Relaxed structures from a DFT study of interstitial H in a stack of amorphous Al2O3 between Mo(110) electrodes

They can include metastable forms and reference structures, such as a clean host or a free molecule. Learned potentials proposed many of the starting structures, and made any amorphous part.

A periodic cell (Al66HMo80O99), relaxed in r2SCAN:
246
Lattice="10.3305 0 0 -0.961 10.8722 0 0.2817 -0.5914 27.2371" pbc="T T T"
Mo 1.262 0.727 0.021
Mo 8.746 4.19 0.023
Mo 0.825 6.149 0.042
Mo 8.557 6.857 0.05
Mo 3.194 8.201 0.001
Mo 5.467 10.561 0.043
Mo 8.946 1.415 0.053
Mo 3.646 2.809 0.064
Mo 6.103 4.96 0.088
Mo 2.483 1.816 2.147
Mo 4.891 3.889 2.148
Mo 7.032 8.642 2.121
Mo 1.77 9.963 2.145
Mo 7.789 0.487 2.185
Mo 5.105 1.172 2.181
Mo -0.131 2.503 2.191
Mo 7.532 3.167 2.196
Mo 2.262 4.534 2.171
Mo -0.347 5.172 2.186
Mo 7.308 5.944 2.192
Mo 4.632 6.6 2.193
Mo 2.003 7.227 2.176
Mo -0.626 7.921 2.194
Mo 4.382 9.328 2.151
Mo -0.854 10.644 2.196
Mo 3.927 0.131 4.398
Mo 1.297 0.771 4.427
Mo 8.984 1.467 4.433
Mo 6.374 2.121 4.386
Mo 3.627 2.821 4.389
Mo 1.049 3.488 4.391
Mo 8.744 4.197 4.418
Mo 6.117 4.931 4.394
Mo 3.444 5.557 4.409
Mo 0.815 6.227 4.399
Mo 8.493 6.93 4.374
Mo 5.838 7.622 4.412
Mo 3.206 8.291 4.412
Mo 0.584 8.946 4.421
Mo 8.25 9.637 4.428
Mo 5.614 10.312 4.4
H 5.246 3.428 5.032
Mo -0.129 2.502 6.649
Mo 2.258 4.567 6.645
Mo -0.363 5.19 6.569
Mo 7.277 5.886 6.619
Mo 4.665 6.627 6.626
Mo -0.614 7.931 6.629
Mo 7.038 8.65 6.633
Mo 4.39 9.306 6.647
Mo -0.864 10.66 6.641
Mo 7.791 0.474 6.674
Mo 5.154 1.108 6.651
Mo 2.498 1.831 6.686
Mo 7.589 3.199 6.668
Mo 2.005 7.25 6.655
Mo 1.766 9.953 6.67
Mo 4.9 3.872 6.778
Mo 8.534 6.863 8.635
Mo 3.906 0.099 8.823
Mo 9.157 1.461 8.809
Mo 3.73 2.776 8.846
Mo 3.36 5.477 8.759
Mo 5.79 7.579 8.752
Mo 0.527 8.99 8.793
Mo 1.363 0.723 8.913
Mo 6.28 2.1 8.941
Mo 0.971 3.631 8.875
Mo 8.793 4.233 8.856
Mo 5.994 4.95 8.91
Mo 0.692 6.284 8.941
Mo 3.199 8.153 8.853
Mo 5.655 10.39 8.926
Mo 8.253 9.614 8.967
O 7.196 3.708 9.994
O 2.699 4.053 10.243
O 9.806 3.056 10.284
O 1.317 7.683 10.422
O 4.364 7.76 10.755
O 3.979 -0.216 11.027
O 1.175 1.015 11.031
Al 8.291 7.735 11.041
Al 7.817 0.538 11.066
Al 9.47 10.438 11.147
Al 4.981 1.405 11.155
O 5.52 4.968 11.216
Al 4.438 9.52 11.179
Al 5.323 6.604 11.652
Al 6.93 3.984 11.753
O 3.458 1.983 11.906
O 7.983 2.202 11.913
Al 2.597 3.473 11.903
Al 2.538 0.362 11.989
O 6.936 7.251 12.065
Al 0.795 8.022 12.098
Al 9.576 3.214 12.181
O 8.534 4.725 12.157
O 0.489 9.734 12.172
O 9.068 -0.117 12.309
O 9.508 7.326 12.393
O 0.96 3.67 12.553
O 5.88 1.042 12.745
O 4.035 9.434 12.952
O 6.287 3.514 13.386
O 3.258 4.167 13.411
Al 8.964 5.898 13.382
O 4.877 6.911 13.365
O 1.841 7.606 13.526
Al 7.396 2.088 13.632
O 2.99 0.241 13.752
Al 4.798 0.19 13.845
Al 6.586 7.39 13.824
Al 3.587 8.017 13.843
O 9.037 2.897 14.006
Al 7.912 10.354 14.005
Al 1.578 4.335 14.204
Al 4.767 3.724 14.28
O 0.123 5.59 14.276
O 6.989 8.95 14.28
O 7.61 6.125 14.533
O 7.75 0.705 14.717
O 10.432 -0.296 14.912
Al 1.887 -0.116 15.083
Al 1.154 6.819 15.052
O 4.584 2.202 15.151
O 1.02 3.127 15.3
O 5.169 5.097 15.354
O 2.376 5.595 15.372
O 4.386 10.438 15.359
O 3.795 7.87 15.594
Al 9.557 3.273 15.699
O 1.663 9.346 15.874
Al 3.916 6.135 16.034
Al 6.927 -0.098 16.136
Al 6.816 5.343 16.147
O 2.066 1.144 16.291
O 7.893 3.837 16.253
Al 9.868 -0.03 16.611
Al 3.74 1.631 16.57
Al 3.514 9.458 16.639
O 0.435 7.092 16.662
O 7.458 9.894 16.71
O 9.749 1.743 16.892
O 6.711 6.883 17.05
Al 1.37 2.712 17.097
O 6.789 1.243 17.303
O 0.198 4.159 17.252
Al 0.843 8.673 17.387
O 4.242 0.282 17.553
Al 6.974 2.966 17.644
Al 6.715 8.517 17.638
O 5.195 9.53 17.553
O -0.281 10.023 17.597
O 3.147 2.911 17.694
O 5.994 4.399 17.7
O 4.014 6.205 17.735
Al 0.39 5.74 17.907
O 2.603 8.674 18.087
Al 5.71 0.323 18.637
Al 9.517 1.933 18.684
O 8.268 3.158 18.918
Al 5.299 5.551 18.857
O 1.726 6.198 18.991
Al 3.244 7.198 18.993
O 0.848 2.344 19.074
O 9.37 0.277 19.199
O 9.518 5.956 19.166
O 0.351 8.436 19.189
O 5.55 2.161 19.258
Al 3.972 2.961 19.267
O 7.343 8.563 19.313
Al -0.561 9.952 19.446
Al 2.193 9.657 19.639
Al 8.377 4.769 19.687
O 4.938 7.179 19.746
O 3.969 4.62 19.847
O 3.749 10.302 19.943
O 1.877 -0.06 20.039
O 6.921 0.287 20.05
O 6.708 5.291 20.066
Al 0.799 7.038 20.306
Al 7.392 10.137 20.374
Al 1.573 1.619 20.514
Al 6.441 7.621 20.631
O 2.351 8.166 20.588
O 3.24 2.135 20.686
Al 6.507 1.878 20.887
O 9.032 9.836 21.154
O 9.106 4.586 21.343
Al 3.223 5.039 21.418
Al 4.733 10.086 21.392
O 8.108 2.032 21.498
O 6.278 9.179 21.467
O 5.64 3.307 21.625
O -0.357 7.465 21.624
O 1.909 6.141 21.673
Al 6.172 4.994 21.919
O 0.569 2.046 21.962
O 7.279 6.628 21.975
Al 9.343 2.988 22.112
O 4.605 5.866 22.142
O 5.404 0.862 22.157
Al 8.987 6.155 22.152
Al 4.194 2.435 22.251
Al 2.635 7.726 22.361
O 3.897 8.97 22.5
O 2.935 3.745 22.578
Al -0.462 9.072 22.581
O 1.374 -0.279 23.426
O 1.218 8.31 23.488
O 8.393 8.879 23.644
Al 0.676 1.322 23.657
O 9.264 3.496 23.797
O 6.162 4.735 23.768
O 8.928 6.152 23.895
O 4.379 2.182 24.021
Al 4.776 5.988 23.956
O 5.845 7.419 24.027
O 5.752 10.24 23.985
Al 5.491 0.719 24.07
O 9.291 0.951 24.057
O 3.318 7.145 24.072
Al 7.592 7.323 24.143
Al 4.61 8.788 24.196
Al 7.483 10.284 24.241
Al 2.373 3.941 24.274
O 1.164 5.3 24.445
O 6.721 1.97 24.707
O 1.477 2.486 24.713
Al 1.508 9.818 24.704
O 3.309 10.256 24.692
Al 5.476 3.426 24.855
O 3.9 4.669 24.908
Al 9.744 4.878 24.903
Al 1.664 7.023 24.874
Al 8.465 2.359 24.967
O 7.753 7.435 25.945
O 4.926 8.479 26.025
O 7.514 10.153 25.998
Mo 1.286 2.806 27.049
Mo 4.161 -0.365 27.079
Mo 3.757 4.994 27.115
Mo 0.876 8.385 27.138
Mo 6.574 1.702 27.155
Mo 6.092 7.043 27.196
Mo 8.604 8.945 27.22

A periodic cell (Al66HMo80O99), relaxed in r2SCAN:
246
Lattice="10.3305 0 0 -0.961 10.8722 0 0.2817 -0.5914 27.2371" pbc="T T T"
Mo 1.258 0.73 0.02
Mo 8.74 4.19 0.023
Mo 0.824 6.147 0.042
Mo 3.192 8.2 0
Mo 5.468 10.557 0.043
Mo 8.94 1.416 0.055
Mo 3.643 2.81 0.064
Mo 6.101 4.96 0.088
Mo 8.553 6.858 0.051
Mo 2.481 1.812 2.147
Mo 4.887 3.888 2.149
Mo 7.027 8.642 2.124
Mo 1.766 9.963 2.143
Mo 7.777 0.494 2.192
Mo 5.105 1.172 2.18
Mo -0.134 2.502 2.192
Mo 7.526 3.165 2.2
Mo 2.258 4.531 2.171
Mo -0.35 5.17 2.184
Mo 7.307 5.941 2.193
Mo 4.63 6.601 2.192
Mo 1.992 7.231 2.17
Mo -0.632 7.922 2.193
Mo 4.378 9.328 2.151
Mo -0.861 10.644 2.196
Mo 3.925 0.126 4.398
Mo 1.293 0.768 4.426
Mo 8.972 1.47 4.432
Mo 6.337 2.16 4.411
Mo 3.653 2.785 4.39
Mo 1.052 3.485 4.39
Mo 8.747 4.194 4.417
Mo 6.139 4.896 4.396
Mo 3.412 5.593 4.385
Mo 0.804 6.232 4.397
Mo 8.49 6.927 4.375
Mo 5.836 7.619 4.413
Mo 3.199 8.298 4.413
Mo 0.578 8.946 4.419
Mo 8.243 9.637 4.429
Mo 5.607 10.319 4.402
H 4.528 4.277 5.05
Mo 5.153 1.113 6.643
Mo -0.132 2.497 6.648
Mo -0.366 5.184 6.571
Mo 7.276 5.88 6.619
Mo 4.668 6.632 6.635
Mo -0.618 7.929 6.629
Mo 7.037 8.649 6.631
Mo 4.389 9.301 6.646
Mo -0.867 10.657 6.638
Mo 7.785 0.473 6.674
Mo 2.497 1.823 6.685
Mo 7.579 3.193 6.66
Mo 2.247 4.562 6.651
Mo 1.998 7.248 6.656
Mo 1.766 9.951 6.672
Mo 4.923 3.829 6.781
Mo 8.532 6.859 8.634
Mo 3.908 0.093 8.825
Mo 9.158 1.459 8.808
Mo 3.733 2.772 8.847
Mo 3.36 5.472 8.752
Mo 5.789 7.575 8.752
Mo 0.525 8.986 8.792
Mo 1.364 0.72 8.913
Mo 6.282 2.095 8.944
Mo 0.974 3.627 8.875
Mo 8.796 4.232 8.857
Mo 5.999 4.941 8.909
Mo 0.696 6.282 8.936
Mo 3.191 8.144 8.862
Mo 5.653 10.384 8.926
Mo 8.251 9.612 8.967
O 7.201 3.703 9.993
O 2.705 4.044 10.242
O 9.808 3.054 10.284
O 1.328 7.687 10.42
O 4.368 7.756 10.754
O 3.982 -0.218 11.029
O 1.179 1.014 11.03
Al 8.298 7.733 11.039
Al 7.821 0.537 11.063
Al 9.472 10.437 11.146
Al 4.985 1.402 11.158
O 5.528 4.967 11.215
Al 4.44 9.516 11.178
Al 5.331 6.603 11.65
Al 6.936 3.981 11.753
O 3.462 1.98 11.908
O 7.987 2.2 11.914
Al 2.601 3.47 11.903
Al 2.541 0.36 11.989
O 6.943 7.251 12.064
Al 0.802 8.023 12.096
Al 9.58 3.212 12.181
O 8.538 4.724 12.157
O 0.491 9.733 12.172
O 9.071 -0.116 12.308
O 9.516 7.323 12.389
O 0.965 3.668 12.553
O 5.882 1.045 12.751
O 4.042 9.433 12.952
O 6.292 3.515 13.387
O 3.262 4.166 13.41
Al 8.97 5.897 13.38
O 4.884 6.91 13.364
O 1.848 7.605 13.524
Al 7.399 2.086 13.632
O 2.993 0.238 13.753
Al 4.8 0.189 13.847
Al 6.592 7.39 13.822
Al 3.594 8.016 13.843
O 9.041 2.895 14.006
Al 7.915 10.354 14.004
Al 1.582 4.335 14.203
Al 4.771 3.723 14.28
O 0.128 5.59 14.275
O 6.994 8.95 14.279
O 7.615 6.125 14.531
O 7.753 0.704 14.718
O 10.435 -0.297 14.912
Al 1.89 -0.118 15.083
Al 1.159 6.819 15.051
O 4.587 2.2 15.15
O 1.024 3.127 15.3
O 5.173 5.096 15.354
O 2.38 5.595 15.371
O 4.389 10.438 15.36
O 3.799 7.869 15.594
Al 9.561 3.273 15.698
O 1.666 9.345 15.874
Al 3.92 6.134 16.034
Al 6.929 -0.098 16.137
Al 6.82 5.344 16.146
O 2.069 1.143 16.291
O 7.896 3.837 16.252
Al 9.871 -0.03 16.61
Al 3.743 1.631 16.571
Al 3.517 9.457 16.64
O 0.438 7.091 16.662
O 7.46 9.894 16.711
O 9.752 1.743 16.892
O 6.715 6.884 17.047
Al 1.373 2.711 17.097
O 6.791 1.244 17.304
O 0.201 4.158 17.252
Al 0.845 8.672 17.387
O 4.245 0.281 17.553
Al 6.978 2.966 17.643
Al 6.718 8.517 17.638
O 5.198 9.53 17.554
O -0.279 10.022 17.597
O 3.15 2.91 17.694
O 5.998 4.4 17.7
O 4.017 6.203 17.736
Al 0.392 5.74 17.906
O 2.605 8.674 18.088
Al 5.712 0.323 18.639
Al 9.519 1.933 18.684
O 8.271 3.158 18.917
Al 5.3 5.549 18.858
O 1.727 6.198 18.991
Al 3.246 7.197 18.993
O 0.85 2.343 19.075
O 9.371 0.277 19.198
O 9.518 5.955 19.165
O 0.352 8.435 19.189
O 5.55 2.16 19.26
Al 3.972 2.959 19.268
O 7.344 8.562 19.314
Al -0.56 9.951 19.446
Al 2.195 9.657 19.64
Al 8.378 4.768 19.688
O 4.939 7.178 19.747
O 3.969 4.619 19.847
O 3.75 10.302 19.943
O 1.878 -0.06 20.04
O 6.923 0.288 20.051
O 6.709 5.289 20.067
Al 0.8 7.038 20.306
Al 7.394 10.137 20.374
Al 1.573 1.618 20.515
Al 6.442 7.621 20.631
O 2.352 8.165 20.587
O 3.24 2.134 20.688
Al 6.506 1.878 20.889
O 9.033 9.836 21.154
O 9.108 4.586 21.344
Al 3.223 5.038 21.419
Al 4.734 10.086 21.393
O 8.107 2.035 21.498
O 6.278 9.179 21.468
O 5.639 3.307 21.626
O -0.357 7.465 21.623
O 1.909 6.141 21.673
Al 6.172 4.994 21.92
O 0.568 2.046 21.963
O 7.279 6.628 21.975
Al 9.342 2.989 22.114
O 4.605 5.866 22.142
O 5.404 0.862 22.158
Al 8.987 6.155 22.153
Al 4.194 2.436 22.252
Al 2.635 7.726 22.361
O 3.897 8.971 22.5
O 2.934 3.745 22.579
Al -0.462 9.072 22.582
O 1.373 -0.279 23.428
O 1.218 8.311 23.486
O 8.392 8.879 23.643
Al 0.674 1.321 23.658
O 9.261 3.497 23.798
O 6.161 4.735 23.769
O 8.927 6.152 23.896
O 4.377 2.182 24.023
Al 4.776 5.989 23.956
O 5.844 7.421 24.025
O 5.751 10.24 23.985
Al 5.49 0.72 24.072
O 9.289 0.951 24.055
O 3.317 7.145 24.071
Al 7.591 7.323 24.142
Al 4.608 8.788 24.197
Al 7.482 10.284 24.24
Al 2.37 3.942 24.275
O 1.162 5.301 24.445
O 6.719 1.971 24.709
O 1.474 2.487 24.713
Al 1.507 9.818 24.706
O 3.308 10.257 24.692
Al 5.475 3.428 24.856
O 3.899 4.67 24.906
Al 9.741 4.878 24.905
Al 1.662 7.025 24.874
Al 8.463 2.358 24.968
O 7.75 7.435 25.944
O 4.924 8.479 26.025
O 7.513 10.154 25.998
Mo 1.28 2.806 27.048
Mo 4.159 -0.365 27.083
Mo 3.754 4.996 27.111
Mo 0.87 8.389 27.134
Mo 6.57 1.701 27.159
Mo 6.092 7.045 27.197
Mo 8.6 8.946 27.221

A periodic cell (Al66HMo80O99), relaxed in r2SCAN:
246
Lattice="10.3305 0 0 -0.961 10.8722 0 0.2817 -0.5914 27.2371" pbc="T T T"
Mo 1.258 0.73 0.022
Mo 8.74 4.191 0.022
Mo 0.824 6.15 0.045
Mo 3.192 8.202 -0.001
Mo 5.466 10.559 0.039
Mo 8.94 1.416 0.054
Mo 3.638 2.811 0.063
Mo 6.099 4.962 0.089
Mo 8.553 6.857 0.05
Mo 7.028 8.643 2.122
Mo 4.376 9.327 2.147
Mo 1.766 9.965 2.145
Mo 7.782 0.488 2.181
Mo 5.096 1.171 2.171
Mo 2.483 1.82 2.155
Mo -0.133 2.504 2.192
Mo 7.523 3.169 2.195
Mo 4.882 3.889 2.16
Mo 2.262 4.535 2.175
Mo -0.351 5.171 2.184
Mo 7.302 5.944 2.193
Mo 4.629 6.601 2.193
Mo 1.998 7.228 2.175
Mo -0.632 7.922 2.193
Mo -0.859 10.647 2.197
Mo 3.918 0.132 4.396
Mo 1.3 0.776 4.427
Mo 8.976 1.473 4.435
Mo 6.333 2.118 4.36
Mo 3.668 2.84 4.409
Mo 1.056 3.49 4.394
Mo 8.751 4.197 4.412
Mo 6.083 4.932 4.378
Mo 3.445 5.549 4.412
Mo 0.81 6.228 4.398
Mo 8.489 6.93 4.374
Mo 5.834 7.622 4.412
Mo 3.201 8.29 4.412
Mo 0.579 8.947 4.418
Mo 8.245 9.64 4.425
Mo 5.607 10.315 4.398
H 6.215 3.508 5.567
Mo 5.15 1.11 6.65
Mo 2.25 4.569 6.645
Mo -0.362 5.193 6.573
Mo 7.275 5.897 6.623
Mo 4.659 6.63 6.624
Mo -0.618 7.932 6.626
Mo 7.031 8.652 6.63
Mo 4.389 9.307 6.646
Mo -0.87 10.659 6.64
Mo 7.788 0.475 6.671
Mo 2.495 1.828 6.678
Mo -0.118 2.503 6.654
Mo 7.627 3.192 6.706
Mo 4.859 3.867 6.748
Mo 2.002 7.251 6.655
Mo 1.767 9.954 6.669
Mo 8.53 6.869 8.634
Mo 3.904 0.098 8.824
Mo 9.165 1.461 8.812
Mo 3.725 2.776 8.842
Mo 3.363 5.475 8.759
Mo 5.783 7.577 8.753
Mo 0.523 8.989 8.791
Mo 1.368 0.722 8.913
Mo 6.269 2.101 8.941
Mo 0.973 3.631 8.88
Mo 8.798 4.24 8.872
Mo 5.986 4.945 8.899
Mo 0.693 6.287 8.934
Mo 3.194 8.151 8.859
Mo 5.654 10.391 8.928
Mo 8.252 9.618 8.968
O 7.192 3.708 9.99
O 2.701 4.051 10.245
O 9.809 3.052 10.289
O 1.328 7.692 10.42
O 4.371 7.758 10.753
O 3.979 -0.215 11.03
O 1.178 1.015 11.032
Al 8.299 7.731 11.041
Al 7.818 0.541 11.064
Al 9.471 10.44 11.147
Al 4.98 1.406 11.157
O 5.523 4.971 11.215
Al 4.439 9.519 11.178
Al 5.332 6.606 11.653
Al 6.931 3.984 11.751
O 3.459 1.983 11.912
O 7.983 2.203 11.913
Al 2.599 3.473 11.905
Al 2.539 0.362 11.992
O 6.944 7.252 12.068
Al 0.801 8.025 12.097
Al 9.578 3.213 12.184
O 8.536 4.725 12.156
O 0.489 9.735 12.175
O 9.069 -0.115 12.309
O 9.517 7.323 12.391
O 0.962 3.67 12.556
O 5.881 1.043 12.748
O 4.039 9.433 12.951
O 6.288 3.515 13.385
O 3.26 4.169 13.413
Al 8.969 5.897 13.382
O 4.884 6.912 13.366
O 1.847 7.605 13.525
Al 7.395 2.087 13.632
O 2.993 0.238 13.754
Al 4.8 0.187 13.845
Al 6.592 7.39 13.826
Al 3.593 8.017 13.844
O 9.038 2.896 14.007
Al 7.914 10.356 14.005
Al 1.58 4.336 14.206
Al 4.77 3.724 14.281
O 0.126 5.59 14.277
O 6.992 8.951 14.282
O 7.615 6.125 14.534
O 7.751 0.705 14.717
O 10.434 -0.296 14.912
Al 1.889 -0.118 15.084
Al 1.157 6.82 15.052
O 4.587 2.203 15.153
O 1.022 3.126 15.301
O 5.172 5.097 15.355
O 2.378 5.595 15.374
O 4.388 10.437 15.359
O 3.798 7.869 15.595
Al 9.559 3.272 15.699
O 1.664 9.343 15.874
Al 3.918 6.135 16.035
Al 6.929 -0.099 16.136
Al 6.819 5.342 16.148
O 2.068 1.143 16.292
O 7.894 3.835 16.253
Al 9.871 -0.03 16.611
Al 3.742 1.631 16.571
Al 3.516 9.457 16.639
O 0.436 7.09 16.662
O 7.46 9.894 16.711
O 9.751 1.742 16.892
O 6.714 6.883 17.049
Al 1.372 2.711 17.098
O 6.79 1.242 17.303
O 0.199 4.157 17.252
Al 0.844 8.671 17.387
O 4.244 0.281 17.553
Al 6.975 2.965 17.644
Al 6.718 8.516 17.639
O 5.197 9.529 17.553
O -0.279 10.022 17.597
O 3.149 2.911 17.694
O 5.996 4.399 17.7
O 4.017 6.204 17.736
Al 0.392 5.739 17.906
O 2.604 8.673 18.087
Al 5.712 0.322 18.637
Al 9.518 1.932 18.684
O 8.27 3.157 18.917
Al 5.301 5.55 18.858
O 1.727 6.197 18.99
Al 3.245 7.198 18.994
O 0.85 2.342 19.073
O 9.372 0.276 19.198
O 9.519 5.954 19.166
O 0.352 8.434 19.189
O 5.551 2.16 19.258
Al 3.973 2.96 19.267
O 7.345 8.562 19.313
Al -0.559 9.95 19.446
Al 2.195 9.656 19.639
Al 8.378 4.767 19.688
O 4.94 7.178 19.748
O 3.97 4.619 19.847
O 3.751 10.301 19.942
O 1.879 -0.061 20.039
O 6.923 0.287 20.049
O 6.71 5.289 20.067
Al 0.799 7.037 20.305
Al 7.395 10.137 20.374
Al 1.574 1.618 20.514
Al 6.443 7.621 20.631
O 2.352 8.164 20.586
O 3.241 2.133 20.686
Al 6.508 1.877 20.888
O 9.034 9.835 21.154
O 9.108 4.585 21.344
Al 3.223 5.037 21.418
Al 4.735 10.085 21.392
O 8.109 2.032 21.497
O 6.28 9.179 21.468
O 5.641 3.305 21.626
O -0.356 7.464 21.622
O 1.909 6.14 21.672
Al 6.172 4.993 21.919
O 0.57 2.045 21.962
O 7.28 6.628 21.974
Al 9.344 2.987 22.113
O 4.605 5.864 22.141
O 5.405 0.861 22.156
Al 8.988 6.154 22.152
Al 4.195 2.434 22.25
Al 2.635 7.724 22.359
O 3.898 8.968 22.497
O 2.935 3.744 22.577
Al -0.461 9.071 22.581
O 1.374 -0.28 23.427
O 1.218 8.309 23.485
O 8.393 8.879 23.642
Al 0.677 1.32 23.657
O 9.263 3.496 23.797
O 6.161 4.734 23.767
O 8.928 6.151 23.895
O 4.377 2.18 24.021
Al 4.776 5.987 23.956
O 5.844 7.419 24.024
O 5.751 10.239 23.983
Al 5.49 0.718 24.07
O 9.291 0.95 24.054
O 3.317 7.143 24.07
Al 7.592 7.323 24.141
Al 4.609 8.787 24.195
Al 7.483 10.284 24.237
Al 2.371 3.939 24.272
O 1.163 5.298 24.442
O 6.72 1.97 24.704
O 1.476 2.485 24.713
Al 1.508 9.818 24.705
O 3.309 10.254 24.689
Al 5.476 3.425 24.853
O 3.899 4.667 24.907
Al 9.744 4.877 24.903
Al 1.663 7.022 24.872
Al 8.463 2.358 24.965
O 7.751 7.435 25.943
O 4.925 8.475 26.023
O 7.513 10.155 25.996
Mo 4.155 -0.362 27.082
Mo 1.281 2.808 27.054
Mo 3.754 4.995 27.114
Mo 0.873 8.387 27.136
Mo 6.567 1.705 27.155
Mo 6.091 7.045 27.195
Mo 8.601 8.948 27.218
